Relaxed structures from a DFT study of interstitial H in amorphous Ga-Zn oxide (Ga:Zn = 1:5)

They can include metastable forms and reference structures, such as a clean host or a free molecule. Learned potentials proposed many of the starting structures, and made any amorphous part.

A periodic cell (Ga12HO78Zn60, charge +1), relaxed in HSE06:
151
Lattice="12.244 0 0 0 12.244 0 0 0 12.244" pbc="T T T"
O 2.531 9.646 0.001
O 7.638 10.371 0.012
Zn 10.966 1.675 0.071
O 10.387 9.886 0.112
Zn 8.701 11.957 0.147
Ga 0.95 3.513 0.231
O 4.982 12.047 0.22
Ga 3.774 8.283 0.29
Zn 5.764 10.248 0.344
Zn 7.644 2.479 0.408
Ga 8.795 9.033 0.544
O 0.889 5.287 0.639
O 0.072 0.321 0.738
O 9.422 2.298 1.103
Zn 5.812 4.389 1.13
Zn 2.733 5.789 1.12
Zn 11.471 6.212 1.283
O 9.672 5.543 1.414
Zn 11.191 11.18 1.45
O 5.135 8.833 1.572
O 3.096 1.348 1.79
O 0.442 2.754 1.805
O 4.044 4.637 1.792
O 0.289 9.812 1.837
Zn 5.237 0.725 1.939
O 2.679 7.643 1.88
Zn 2.219 9.807 1.932
Ga 1.205 1.06 1.967
O 6.28 2.47 1.957
O 9.427 11.86 2.085
O 8.272 8.874 2.32
O 6.48 5.931 2.429
Zn 6.602 7.864 2.54
Ga 9.405 1.398 2.665
Zn 3.482 3.008 2.814
Zn 8.397 5.517 2.782
Zn 7.94 10.746 2.879
O 6.05 11.429 2.873
O 12.145 6.832 3.017
Zn 4.922 9.835 3.249
Zn 11.99 8.806 3.293
Zn 4.895 5.393 3.452
Zn 1.865 7.079 3.536
O 3.141 10.482 3.465
O 1.025 0.321 3.615
Zn 0.048 3.518 3.557
O 10.727 2.03 3.772
O 7.991 1.475 3.871
Ga 6.699 2.844 3.897
O 1.972 3.659 3.932
O 4.993 3.545 4.135
H 8.707 7.664 4.115
Zn 2.764 0.069 4.345
O 7.941 4.239 4.286
Zn 10.834 6.542 4.438
O 8.825 6.739 4.371
O 5.949 8.543 4.395
O 4.449 0.934 4.618
O 3.429 6.188 4.562
O 11.146 4.582 4.734
Zn 11.82 0.766 4.783
Zn 9.643 3.373 4.822
O 1.216 8.449 4.804
O 10.855 8.906 4.775
O 7.977 11.089 4.836
Zn 6.029 11.977 4.76
Zn 2.51 9.765 5.167
Ga 2.657 4.648 5.26
Zn 9.66 10.187 5.408
Zn 8.766 0.631 5.505
Zn 4.746 7.467 5.543
Zn 7.564 5.635 5.654
Zn 6.944 9.548 5.817
O 10.465 11.979 5.828
Ga 4.679 2.112 6.026
O 6.516 2.339 5.992
Ga 12.202 8.545 6.177
O 2.303 11.465 6.171
O 0.415 1.74 6.28
O 11.307 6.889 6.394
O 3.749 8.884 6.366
O 5.735 10.976 6.441
O 9.346 2.375 6.463
O 3.614 3.573 6.496
O 5.812 6.115 6.516
O 1.384 4.888 6.623
Zn 11.647 4.954 6.6
O 8.604 9.08 6.711
Zn 1.688 2.915 7.09
Zn 0.799 12.089 7.135
Zn 9.651 7.476 7.208
O 11.994 10.115 7.212
Zn 3.913 11.157 7.2
Ga 7.724 2.454 7.392
O 8.433 5.989 7.383
O 4.466 0.941 7.535
Zn 11.085 2.109 7.463
Zn 4.55 5.047 7.576
Zn 10.57 11.434 7.715
O 1.141 8.003 7.839
Ga 2.943 8.478 7.944
Zn 6.235 12.188 7.884
O 7.952 0.737 8.009
O 10.944 3.966 8.118
Zn 1.589 6.103 8.135
Zn 6.788 6.786 8.188
O 3.503 6.764 8.358
O 11.833 0.56 8.545
Zn 9.097 4.716 8.727
Zn 8.54 9.404 8.705
O 7.53 3.568 8.782
O 1.977 2.459 8.879
Zn 12.025 9.037 8.901
O 3.39 9.997 8.906
O 10.248 8.185 8.994
O 6.823 8.614 8.957
Zn 3.627 1.425 9.203
O 9.499 10.946 9.196
O 4.34 4.385 9.355
Zn 5.271 9.705 9.573
O 5.901 11.501 9.639
Zn 8.689 0.46 9.768
O 1.085 5.254 9.783
Zn 11.584 4.31 9.95
O 6.259 6.099 9.947
Zn 0.756 1.327 9.977
Zn 2.602 3.906 10.033
Zn 6.125 3.943 10.136
Zn 4.333 6.274 10.119
O 9.896 5.259 10.433
O 0.34 10.061 10.435
O 2.409 0.364 10.542
O 4.89 1.985 10.616
Zn 10.231 7.213 10.636
Zn 2.264 10.697 10.604
Zn 10.864 10.952 10.649
Zn 6.829 7.736 10.827
Ga 5.84 0.475 10.976
O 12.076 2.799 11.126
O 10.093 0.386 11.157
Zn 1.188 6.48 11.265
O 5.168 8.729 11.263
O 7.541 1.007 11.373
O 3.162 6.737 11.586
O 8.52 7.529 11.73
O 2.597 3.218 11.824
O 11.806 7.351 11.818
O 7.068 4.21 11.94
Zn 3.367 1.418 11.986
Zn 8.701 5.345 12.014
Zn 0.149 9.148 12.208

A periodic cell (Ga12HO78Zn60, charge +1), relaxed in r2SCAN:
151
Lattice="12.244 0 0 0 12.244 0 0 0 12.244" pbc="T T T"
Zn 10.98 1.7 0.013
O 2.639 9.742 0.032
O 10.289 9.957 0.201
O 4.986 12.081 0.207
Ga 1.004 3.553 0.255
Ga 3.781 8.307 0.311
Zn 5.737 10.282 0.343
Zn 7.65 2.401 0.413
Ga 8.755 9.031 0.54
O 0.07 0.339 0.713
O 0.901 5.329 0.675
O 9.481 2.425 1.035
Zn 5.806 4.364 1.135
Zn 2.753 5.81 1.165
Zn 11.486 6.235 1.321
O 9.674 5.601 1.457
Zn 11.197 11.223 1.483
O 5.151 8.863 1.593
O 3.123 1.363 1.78
O 0.52 2.769 1.821
O 4.053 4.638 1.828
O 0.258 9.804 1.818
Zn 5.174 0.753 1.949
Ga 1.231 1.052 1.938
O 2.671 7.669 1.903
Zn 2.184 9.831 1.92
O 6.282 2.462 1.954
O 9.413 11.932 2.016
O 8.172 9.021 2.348
O 6.473 5.931 2.454
Ga 9.481 1.484 2.579
Zn 6.513 7.843 2.59
Zn 3.47 3.004 2.843
Zn 8.398 5.525 2.839
Zn 7.903 11.063 2.932
O 5.986 11.485 2.886
O 12.116 6.854 3.071
Zn 11.985 8.852 3.335
Zn 4.91 9.876 3.28
Zn 4.907 5.365 3.504
O 3.106 10.457 3.487
O 1.014 0.286 3.576
Zn 0.088 3.472 3.586
Zn 1.861 7.1 3.556
O 10.793 2.054 3.729
O 8.091 1.506 3.805
Ga 6.724 2.808 3.894
Zn 9.168 8.509 3.859
O 1.992 3.665 3.974
O 4.992 3.5 4.157
O 7.926 4.221 4.301
Zn 2.696 0.035 4.409
Zn 10.824 6.368 4.447
O 8.859 6.71 4.401
O 5.999 8.596 4.43
O 4.36 0.912 4.632
O 3.434 6.214 4.573
Zn 11.877 0.799 4.779
Zn 9.633 3.342 4.803
O 11.193 4.496 4.801
O 1.129 8.479 4.809
O 10.711 9.1 4.752
Zn 5.956 12.013 4.839
O 7.85 11.216 4.894
Zn 2.49 9.746 5.194
Ga 2.631 4.696 5.301
Zn 8.838 0.582 5.441
Zn 4.805 7.481 5.565
Zn 7.649 5.683 5.656
Zn 7.001 9.675 5.827
O 6.499 2.22 5.912
H 9.442 9.244 5.895
O 10.592 0.038 6.025
Ga 4.642 2.166 5.971
Ga 12.15 8.516 6.196
O 2.186 11.418 6.218
O 0.441 1.747 6.319
O 3.703 8.82 6.349
O 11.253 6.882 6.388
O 9.296 2.41 6.451
O 3.622 3.63 6.521
O 5.86 6.129 6.533
O 5.643 10.925 6.507
O 8.801 9.158 6.65
O 1.357 4.922 6.658
Zn 11.623 4.885 6.673
Zn 1.685 2.908 7.108
Zn 0.576 11.97 7.14
O 11.863 10.039 7.228
Zn 10.094 10.918 7.224
Ga 7.675 2.441 7.341
Zn 3.817 11.236 7.255
Zn 11.007 1.913 7.417
O 8.457 5.981 7.445
Zn 9.688 7.42 7.4
O 4.442 0.98 7.513
Zn 4.579 5.077 7.596
O 1.118 8.009 7.865
Zn 6.195 12.189 7.875
O 7.896 0.746 8.018
Ga 2.938 8.483 7.961
O 10.923 3.868 8.153
Zn 1.589 6.111 8.17
Zn 6.808 6.739 8.244
O 3.506 6.773 8.399
O 11.936 0.541 8.697
O 7.447 3.583 8.721
Zn 9.087 4.613 8.745
O 2.055 2.563 8.904
O 3.401 10.005 8.918
O 6.906 8.61 8.972
Zn 12.025 9.031 8.96
O 10.238 8.175 9.121
O 9.551 10.974 9.064
Zn 3.698 1.525 9.2
Zn 8.588 9.395 9.156
O 4.356 4.404 9.367
Zn 5.293 9.69 9.567
O 5.891 11.491 9.635
Zn 8.719 0.486 9.705
O 1.061 5.308 9.832
Zn 11.599 4.282 9.945
Zn 0.883 1.426 9.983
O 6.267 6.093 9.993
Zn 2.613 4.009 10.068
Zn 11.258 11.475 10.064
Zn 6.104 3.867 10.165
Zn 4.343 6.284 10.159
O 0.382 10.136 10.423
O 2.504 0.413 10.543
O 9.878 5.187 10.467
O 4.995 2.03 10.612
Zn 2.334 10.74 10.635
Zn 10.218 7.111 10.723
Zn 6.811 7.699 10.905
Ga 5.894 0.469 10.972
O 10.145 0.431 11.053
O 12.147 2.829 11.145
Zn 1.185 6.551 11.31
O 5.172 8.714 11.258
O 7.609 0.938 11.384
O 3.157 6.756 11.615
O 2.663 3.274 11.842
O 8.509 7.492 11.789
O 11.785 7.392 11.858
Zn 3.425 1.461 11.984
O 7.072 4.16 11.958
Zn 8.721 5.226 12.081
Zn 12.153 9.273 12.142
O 7.595 10.304 12.129
Zn 8.853 11.779 12.234

A periodic cell (Ga12HO78Zn60, charge +1), relaxed in HSE06:
151
Lattice="12.244 0 0 0 12.244 0 0 0 12.244" pbc="T T T"
Zn 10.975 1.696 0.003
O 2.654 9.747 0.034
Zn 8.85 11.784 0.003
O 10.281 9.959 0.22
O 4.994 12.084 0.214
Ga 0.995 3.552 0.252
Ga 3.779 8.309 0.309
Zn 5.733 10.279 0.338
Zn 7.647 2.401 0.407
Ga 8.747 9.041 0.545
O 0.066 0.353 0.728
O 0.902 5.325 0.669
O 9.476 2.414 1.033
Zn 2.761 5.807 1.143
Zn 5.819 4.357 1.152
Zn 11.485 6.233 1.318
O 9.672 5.591 1.456
Zn 11.199 11.229 1.486
O 5.145 8.864 1.591
O 3.118 1.367 1.779
O 0.526 2.781 1.822
O 4.054 4.637 1.821
O 0.252 9.805 1.822
Ga 1.229 1.067 1.944
O 2.678 7.66 1.899
Zn 2.179 9.825 1.914
Zn 5.172 0.751 1.954
O 6.29 2.461 1.962
O 9.409 11.939 2.023
O 8.17 9.02 2.35
O 6.471 5.935 2.459
Ga 9.477 1.487 2.578
Zn 6.502 7.849 2.592
Zn 3.465 3.012 2.842
Zn 8.394 5.525 2.842
Zn 7.9 11.066 2.938
O 5.984 11.49 2.902
O 12.115 6.849 3.07
Zn 11.991 8.84 3.336
Zn 4.909 9.88 3.274
Zn 4.898 5.356 3.495
O 3.102 10.448 3.488
O 1.016 0.302 3.575
Zn 0.087 3.483 3.585
Zn 1.865 7.1 3.553
O 10.787 2.057 3.723
O 8.096 1.518 3.809
Ga 6.726 2.812 3.898
Zn 9.156 8.497 3.861
O 1.991 3.673 3.979
O 4.998 3.498 4.153
O 7.924 4.221 4.309
Zn 2.694 0.023 4.41
O 8.865 6.702 4.399
O 5.998 8.598 4.434
Zn 10.832 6.367 4.456
O 4.353 0.916 4.638
O 3.435 6.208 4.577
O 10.708 9.079 4.746
Zn 11.878 0.819 4.777
Zn 9.63 3.336 4.806
O 11.187 4.494 4.803
O 1.129 8.473 4.81
Zn 5.965 12.031 4.847
O 7.861 11.224 4.897
Zn 2.484 9.743 5.194
Ga 2.639 4.691 5.303
Zn 8.855 0.586 5.438
Zn 4.802 7.485 5.57
Zn 7.65 5.687 5.661
Zn 7.003 9.691 5.821
O 6.495 2.213 5.914
H 9.461 9.227 5.883
O 10.607 0.031 6.029
Ga 4.642 2.157 5.975
Ga 12.149 8.511 6.189
O 2.181 11.412 6.217
O 0.445 1.749 6.322
O 11.265 6.88 6.395
O 3.701 8.825 6.351
O 9.294 2.4 6.454
O 3.631 3.628 6.514
O 5.861 6.138 6.539
O 5.649 10.935 6.505
O 8.815 9.156 6.631
O 1.369 4.916 6.66
Zn 11.636 4.878 6.665
Zn 1.693 2.908 7.112
Zn 0.56 11.967 7.131
O 11.861 10.024 7.222
Zn 10.089 10.894 7.207
Zn 3.816 11.23 7.247
Ga 7.674 2.434 7.339
Zn 11.013 1.909 7.417
O 8.462 5.99 7.446
Zn 9.697 7.422 7.398
O 4.434 0.976 7.513
Zn 4.58 5.074 7.597
O 1.125 8.012 7.865
Zn 6.184 12.194 7.885
O 7.883 0.752 8.027
Ga 2.937 8.485 7.957
O 10.925 3.867 8.148
Zn 1.598 6.116 8.167
Zn 6.814 6.75 8.243
O 3.507 6.78 8.389
O 11.944 0.543 8.702
O 7.449 3.586 8.705
Zn 9.091 4.613 8.736
O 2.065 2.561 8.904
O 3.405 9.997 8.915
O 6.915 8.617 8.977
Zn 12.029 9.027 8.955
O 9.545 10.977 9.05
O 10.241 8.171 9.123
Zn 3.698 1.513 9.206
Zn 8.605 9.386 9.168
O 4.356 4.417 9.374
Zn 5.297 9.693 9.573
O 5.875 11.499 9.644
Zn 8.706 0.474 9.711
O 1.062 5.309 9.824
Zn 11.599 4.283 9.938
Zn 0.891 1.433 9.981
O 6.266 6.099 9.988
Zn 11.245 11.477 10.048
Zn 2.614 4.004 10.069
Zn 4.343 6.297 10.147
Zn 6.11 3.879 10.156
O 0.369 10.132 10.423
O 2.5 0.409 10.549
O 9.879 5.188 10.461
O 4.99 2.025 10.615
Zn 2.322 10.736 10.636
Zn 10.211 7.111 10.731
Zn 6.813 7.699 10.901
Ga 5.888 0.472 10.979
O 10.137 0.421 11.056
O 12.142 2.833 11.146
Zn 1.182 6.54 11.309
O 5.173 8.712 11.262
O 7.601 0.934 11.384
O 3.159 6.764 11.61
O 2.649 3.271 11.842
O 8.51 7.511 11.79
O 11.786 7.391 11.855
Zn 3.421 1.463 11.983
O 7.072 4.159 11.957
Zn 8.734 5.205 12.078
Zn 12.131 9.272 12.143
O 7.593 10.31 12.138

A periodic cell (Ga12HO78Zn60, charge -1), relaxed in r2SCAN:
151
Lattice="12.244 0 0 0 12.244 0 0 0 12.244" pbc="T T T"
O 2.7 9.774 0.025
Zn 8.868 11.717 0.015
O 7.614 10.255 0.098
O 5.013 12.07 0.242
Ga 0.977 3.607 0.264
Ga 3.814 8.312 0.342
O 10.287 9.93 0.289
Zn 7.657 2.371 0.402
Zn 5.743 10.281 0.415
O 0.85 5.398 0.705
O 0.065 0.406 0.758
Ga 8.789 8.99 0.752
O 9.502 2.352 0.97
Zn 5.812 4.356 1.211
Zn 2.742 5.799 1.214
Zn 11.389 6.273 1.223
O 9.676 5.491 1.465
Zn 11.24 11.236 1.516
O 5.202 8.826 1.646
O 3.154 1.379 1.762
O 0.304 9.794 1.772
O 0.657 2.876 1.886
O 4.044 4.637 1.922
O 2.674 7.704 1.868
Zn 2.217 9.893 1.908
Zn 5.189 0.737 1.983
Ga 1.246 1.125 1.97
O 6.323 2.443 1.962
O 9.453 11.915 2.056
O 6.523 5.931 2.501
Ga 9.557 1.476 2.555
O 8.304 8.98 2.592
Zn 6.611 7.857 2.696
H 11.384 7.208 2.783
Zn 3.487 2.973 2.939
Zn 8.476 5.587 2.923
O 6.049 11.493 2.931
Zn 7.971 11.009 3.014
Zn 11.939 8.849 3.265
Zn 4.96 9.886 3.316
O 1.025 0.249 3.547
O 3.16 10.5 3.462
Zn 0.248 3.688 3.627
Zn 5 5.327 3.604
Zn 2.176 7.167 3.622
O 10.858 2.108 3.663
O 8.191 1.531 3.817
Ga 6.801 2.783 3.895
O 0.995 5.679 3.943
O 5.082 3.449 4.171
O 2.105 3.215 4.283
O 7.946 4.221 4.334
Zn 11.178 6.308 4.335
Zn 2.695 0.095 4.423
O 9 6.679 4.478
O 6.017 8.624 4.487
Zn 9.127 8.585 4.461
O 4.379 0.923 4.631
O 3.626 6.183 4.68
O 1.162 8.515 4.66
Zn 11.933 0.92 4.751
Zn 9.637 3.282 4.794
O 10.872 9.278 4.765
O 11.121 4.457 4.881
Zn 5.986 12.061 4.887
O 7.866 11.266 4.98
Ga 2.316 4.848 5.126
Zn 2.499 9.795 5.158
Zn 8.911 0.593 5.488
Zn 4.869 7.484 5.641
Zn 7.739 5.685 5.698
O 6.52 2.173 5.919
Ga 4.639 2.285 5.889
Zn 6.975 9.707 5.931
O 10.689 12.229 5.962
Ga 12.2 8.576 6.094
O 2.148 11.44 6.193
O 11.336 6.925 6.286
O 3.674 8.817 6.315
O 0.44 1.766 6.36
O 9.316 2.365 6.49
O 3.633 3.71 6.494
O 5.594 10.951 6.532
O 5.938 6.146 6.6
O 8.716 9.061 6.57
O 1.336 4.894 6.744
Zn 11.618 4.911 6.702
Zn 10.046 10.593 6.742
Zn 1.817 2.897 7.01
Zn 0.437 11.971 7.055
Zn 9.722 7.44 7.229
O 11.915 10.039 7.213
Zn 3.757 11.316 7.255
Ga 7.673 2.451 7.359
O 4.399 1.031 7.494
Zn 11.044 1.967 7.468
Zn 4.54 5.087 7.543
O 8.515 5.991 7.491
O 1.151 8.011 7.834
Zn 6.117 0.002 7.889
Ga 2.949 8.516 7.949
O 7.81 0.782 8.077
O 10.911 3.9 8.198
Zn 1.624 6.128 8.177
Zn 6.85 6.734 8.291
O 3.542 6.823 8.425
O 11.946 0.598 8.707
O 7.441 3.621 8.72
Zn 9.094 4.632 8.781
Zn 8.591 9.399 8.832
O 9.586 10.965 8.78
O 2.069 2.607 8.883
Zn 12.025 8.995 8.906
O 3.401 10.039 8.912
O 10.247 8.143 9.037
O 6.898 8.617 9.016
Zn 3.709 1.577 9.2
O 4.381 4.456 9.375
Zn 5.285 9.701 9.587
Zn 8.725 0.352 9.657
O 5.87 11.504 9.654
Zn 11.223 11.411 9.846
O 1.065 5.358 9.859
Zn 0.908 1.461 9.952
Zn 2.622 4.053 10.043
Zn 11.605 4.338 9.969
O 6.324 6.127 10.07
Zn 6.114 3.917 10.179
Zn 4.389 6.324 10.172
O 0.382 10.124 10.38
O 9.87 5.222 10.507
O 2.507 0.45 10.569
O 4.988 2.038 10.65
Zn 2.33 10.768 10.635
Zn 10.157 7.173 10.683
Zn 6.88 7.775 10.942
O 10.146 0.283 11.008
Ga 5.892 0.47 11.001
O 12.136 2.857 11.159
Zn 1.21 6.602 11.334
O 5.197 8.732 11.288
O 7.627 0.885 11.39
O 3.181 6.756 11.643
O 2.643 3.362 11.841
O 11.762 7.416 11.819
O 8.535 7.492 11.902
Zn 3.417 1.54 11.995
O 7.049 4.142 11.991
Zn 10.963 1.627 12.145
Zn 8.674 5.243 12.095
Zn 12.118 9.309 12.098

A periodic cell (Ga12HO78Zn60, charge -1), relaxed in HSE06:
151
Lattice="12.244 0 0 0 12.244 0 0 0 12.244" pbc="T T T"
O 2.715 9.775 0.025
Zn 8.864 11.725 0.031
O 7.614 10.261 0.107
O 5.021 12.07 0.249
Ga 0.971 3.604 0.262
Ga 3.814 8.311 0.34
O 10.283 9.93 0.308
Zn 7.654 2.375 0.396
Zn 5.74 10.275 0.407
O 0.852 5.391 0.699
O 0.063 0.421 0.77
Ga 8.782 8.997 0.753
O 9.493 2.346 0.972
Zn 5.826 4.352 1.225
Zn 2.75 5.796 1.199
Zn 11.391 6.272 1.213
O 9.676 5.49 1.465
Zn 11.243 11.246 1.514
O 5.195 8.827 1.645
O 3.147 1.382 1.762
O 0.304 9.801 1.767
O 0.649 2.883 1.884
O 4.047 4.635 1.918
O 2.683 7.694 1.867
Zn 2.218 9.887 1.9
Zn 5.194 0.734 1.985
Ga 1.244 1.139 1.976
O 6.329 2.446 1.967
O 9.45 11.92 2.06
O 6.523 5.933 2.511
Ga 9.548 1.477 2.555
O 8.298 8.975 2.588
Zn 6.596 7.861 2.698
H 11.384 7.205 2.78
Zn 3.493 2.973 2.942
Zn 8.473 5.587 2.925
O 6.046 11.496 2.948
Zn 7.967 11.009 3.014
Zn 11.951 8.851 3.258
Zn 4.958 9.89 3.311
O 1.028 0.265 3.547
O 3.153 10.488 3.466
Zn 0.257 3.713 3.618
Zn 4.99 5.317 3.6
Zn 2.174 7.168 3.623
O 10.842 2.104 3.664
O 8.184 1.531 3.815
Ga 6.807 2.788 3.898
O 0.993 5.684 3.946
O 5.092 3.445 4.171
O 2.109 3.233 4.278
O 7.951 4.218 4.341
Zn 2.697 0.081 4.422
Zn 11.155 6.309 4.356
O 9.003 6.677 4.478
O 6.013 8.624 4.49
Zn 9.123 8.584 4.455
O 4.375 0.928 4.634
Zn 11.938 0.94 4.748
O 3.624 6.183 4.679
O 1.159 8.513 4.663
Zn 9.641 3.278 4.801
O 10.873 9.255 4.753
O 11.123 4.454 4.879
Zn 5.998 12.077 4.894
O 7.881 11.264 4.978
Ga 2.311 4.859 5.121
Zn 2.493 9.79 5.162
Zn 8.931 0.592 5.471
Zn 4.861 7.487 5.643
Zn 7.737 5.688 5.701
O 6.52 2.165 5.923
Ga 4.644 2.276 5.892
Zn 6.976 9.719 5.923
O 10.703 12.216 5.952
Ga 12.184 8.576 6.079
O 2.146 11.435 6.193
O 11.341 6.925 6.299
O 3.673 8.823 6.322
O 0.444 1.771 6.362
O 9.317 2.352 6.492
O 3.644 3.698 6.493
O 5.602 10.962 6.529
O 5.935 6.151 6.6
O 8.715 9.06 6.569
O 1.353 4.899 6.743
Zn 11.636 4.905 6.692
Zn 10.045 10.596 6.755
Zn 1.827 2.9 7.011
Zn 0.426 11.969 7.047
Zn 9.723 7.442 7.232
O 11.91 10.024 7.207
Zn 3.76 11.309 7.246
Ga 7.676 2.44 7.357
O 4.395 1.023 7.496
Zn 11.053 1.969 7.468
Zn 4.54 5.079 7.541
O 8.515 5.997 7.49
O 1.158 8.014 7.847
Zn 6.11 0.004 7.9
Ga 2.948 8.517 7.95
O 7.799 0.788 8.093
O 10.915 3.903 8.191
Zn 1.631 6.135 8.178
Zn 6.85 6.742 8.286
O 3.545 6.827 8.418
O 11.95 0.597 8.707
O 7.45 3.62 8.707
Zn 9.1 4.633 8.771
Zn 8.603 9.387 8.83
O 9.578 10.968 8.781
O 2.077 2.603 8.882
Zn 12.027 8.99 8.901
O 3.405 10.031 8.911
O 10.245 8.141 9.041
O 6.901 8.621 9.017
Zn 3.707 1.563 9.203
O 4.382 4.464 9.381
Zn 5.287 9.703 9.593
Zn 8.71 0.342 9.669
O 5.864 11.506 9.664
Zn 11.212 11.421 9.843
Zn 0.913 1.464 9.948
O 1.068 5.354 9.853
Zn 2.626 4.043 10.046
Zn 11.606 4.337 9.963
O 6.324 6.13 10.062
Zn 6.125 3.934 10.166
Zn 4.39 6.333 10.161
O 0.366 10.123 10.379
O 9.872 5.223 10.501
O 2.5 0.443 10.571
Zn 2.318 10.761 10.634
O 4.98 2.029 10.651
Zn 10.155 7.173 10.689
Zn 6.88 7.773 10.934
O 10.138 0.282 11.016
Ga 5.886 0.471 11.006
O 12.131 2.86 11.16
Zn 1.212 6.585 11.332
O 5.199 8.728 11.292
O 7.617 0.882 11.394
O 3.186 6.759 11.642
O 2.63 3.354 11.842
O 11.767 7.414 11.813
O 8.535 7.506 11.902
Zn 3.411 1.535 11.993
O 7.05 4.146 11.989
Zn 10.959 1.629 12.146
Zn 8.685 5.234 12.091
Zn 12.1 9.307 12.098

A periodic cell (Ga12HO78Zn60, charge -1), relaxed in r2SCAN:
151
Lattice="12.244 0 0 0 12.244 0 0 0 12.244" pbc="T T T"
O 2.778 9.791 0.035
Ga 0.957 3.544 0.238
O 5.051 12.045 0.212
Zn 7.687 2.352 0.336
Ga 3.815 8.279 0.332
O 10.28 9.986 0.443
Zn 5.768 10.25 0.364
O 0.885 5.334 0.609
Ga 8.779 8.985 0.728
O 0.012 0.259 0.813
O 9.511 2.456 0.974
Zn 5.864 4.344 1.149
Zn 2.754 5.761 1.084
Zn 11.501 6.249 1.305
O 9.708 5.582 1.495
O 5.204 8.838 1.618
O 3.166 1.373 1.724
O 0.371 9.724 1.747
O 0.554 2.766 1.817
O 4.081 4.631 1.773
Zn 11.167 11.204 1.847
Zn 5.217 0.75 1.928
Ga 1.256 1.049 1.905
O 6.328 2.451 1.925
O 2.754 7.606 1.875
Zn 2.247 9.873 1.895
O 9.151 12.039 1.875
O 6.492 5.952 2.446
Ga 9.394 1.511 2.529
O 8.247 9.013 2.561
Zn 6.594 7.868 2.67
Zn 3.47 3.011 2.811
Zn 8.425 5.6 2.873
O 5.972 11.478 2.907
O 12.168 6.81 3.046
Zn 7.904 11.041 2.954
Zn 12.015 8.821 3.256
Zn 4.912 9.858 3.287
Zn 4.9 5.393 3.454
Zn 1.888 7.068 3.51
O 3.121 10.484 3.494
H 11.084 11.296 3.5
O 1.141 0.53 3.63
O 10.743 1.996 3.695
Zn 0.124 3.264 3.707
O 8.07 1.544 3.852
Ga 6.716 2.84 3.902
O 2.015 3.688 3.949
O 4.992 3.526 4.104
O 7.93 4.243 4.291
Zn 10.838 6.381 4.415
Zn 9.027 8.674 4.445
Zn 2.734 0.069 4.468
Zn 11.65 0.391 4.466
O 8.86 6.729 4.46
O 5.969 8.599 4.473
O 3.462 6.201 4.577
O 4.409 0.941 4.659
O 10.875 8.953 4.734
Zn 9.633 3.325 4.765
O 11.19 4.474 4.774
O 1.228 8.41 4.798
Zn 5.963 12.005 4.834
O 7.847 11.23 4.933
Zn 2.506 9.739 5.192
Ga 2.643 4.685 5.301
Zn 8.829 0.6 5.493
Zn 4.79 7.462 5.587
Zn 7.659 5.671 5.673
Zn 6.943 9.676 5.923
Ga 4.645 2.171 6.015
O 6.48 2.351 5.959
Ga 12.167 8.471 6.12
O 10.597 12.239 6.075
O 0.397 1.763 6.172
O 2.175 11.411 6.211
O 9.286 2.413 6.439
O 11.285 6.829 6.404
O 3.719 8.828 6.382
O 3.632 3.637 6.528
O 5.593 10.947 6.51
O 1.358 4.893 6.645
Zn 11.61 4.854 6.643
O 5.868 6.127 6.56
O 8.696 9.066 6.551
Zn 9.996 10.589 6.862
Zn 0.452 11.984 6.973
Zn 1.614 2.846 7.08
O 11.876 9.995 7.168
Zn 11.021 1.887 7.317
Zn 9.662 7.452 7.268
Zn 3.773 11.221 7.289
Ga 7.681 2.481 7.362
O 4.415 0.98 7.533
O 8.466 5.968 7.462
Zn 4.579 5.073 7.604
O 1.127 7.985 7.883
Zn 6.16 12.198 7.877
O 7.848 0.764 7.985
Ga 2.928 8.466 7.975
O 10.933 3.849 8.147
Zn 1.569 6.091 8.143
Zn 6.83 6.744 8.258
O 3.509 6.753 8.395
O 11.986 0.581 8.63
O 7.495 3.588 8.772
Zn 9.13 4.634 8.753
O 9.571 10.954 8.839
O 2.064 2.592 8.878
Zn 11.993 9.009 8.908
O 3.388 9.989 8.941
O 6.886 8.603 8.997
Zn 8.573 9.397 8.951
O 10.209 8.148 9.068
Zn 3.688 1.541 9.217
O 4.389 4.412 9.39
Zn 8.743 0.403 9.619
Zn 5.277 9.665 9.607
O 5.859 11.472 9.625
O 1.047 5.308 9.819
Zn 11.254 11.454 9.843
Zn 0.885 1.434 9.949
Zn 11.604 4.254 9.94
Zn 2.616 4.045 10.045
O 6.304 6.113 10.026
Zn 6.147 3.931 10.18
Zn 4.38 6.325 10.158
O 0.359 10.124 10.387
O 9.907 5.194 10.484
O 2.49 0.421 10.556
O 4.987 2.011 10.636
Zn 2.31 10.736 10.648
Zn 10.194 7.142 10.707
Zn 6.902 7.731 10.94
O 10.163 0.33 10.969
Ga 5.905 0.45 10.964
O 12.118 2.779 11.14
O 7.638 0.89 11.309
Zn 1.155 6.592 11.274
O 5.197 8.648 11.268
O 3.135 6.771 11.569
O 2.627 3.303 11.813
O 11.768 7.439 11.835
O 8.556 7.473 11.89
Zn 3.435 1.51 11.969
O 7.116 4.145 11.956
Zn 8.778 5.197 12.118
Zn 12.067 9.36 12.133
Zn 10.973 1.564 12.24
O 7.619 10.175 12.151
Zn 8.888 11.671 12.175
